Crystal record: RbScNiN2 (P-4m2)

RbScNiN2 was derived from RbScCuN2 (P-4m2; itself a randomly generated crystal) by replacing Cu by Ni.

The geometry is from PBE (VASP, 520 eV cutoff) under symmetry constraints. Single-point runs followed with r2SCAN (GPAW). Values from the machine-learned potential MACE-MPA-0 follow a separate relaxation.

Computing times, on virtual CPUs of a shared server
Method | k-points | One run
PBE (VASP) | 9×9×6 | not given
r2SCAN (GPAW) | 9×9×6 | 33 min on 6 CPUs
HSE06 (VASP) | 5×5×3 | not given
MACE-MPA-0 | n/a | under 1 s on 1 CPU
One run is the wall time to compute the 5-atom cell from scratch, at fixed geometry with those k-points, plus any analysis of its bands, orbitals and charges, which differs between methods.

The density of states is a broadened average over interpolated bands, and can be 20% or more from the value at the Fermi level itself. The properties listed below are for a state with no moment on Ni.

Method | Formation energy (eV/atom) | Volume per atom (Å³) | Density of states at E_F (states/eV per atom)
PBE | −0.497 | 18.86 | 0.19
MACE-MPA-0 | −0.450 | 18.92 | n/a
r2SCAN | n/a | n/a | 0.12

It has no band gap in PBE, and the states at the Fermi level are mainly Ni d. Local-orbital PBEsol in the program SIESTA disagrees on the formation energy, giving −0.773 eV/atom.

At 0 K, MACE-MPA-0 finds it unstable against strain.

The crystal is tetragonal (P-4m2). Its primitive cell in JSON:
{"lattice_angstrom": [[3.8725, 0.0, 0.0], [0.0, 0.0, -3.8725], [0.0, 6.2864, 0.0]], "species": ["N", "N", "Sc", "Ni", "Rb"], "fractional": [[0.5, 0.0, 0.8843], [0.0, 0.5, 0.1157], [0.5, 0.5, 0.0], [0.0, 0.0, 0.0], [0.0, 0.0, 0.5]]}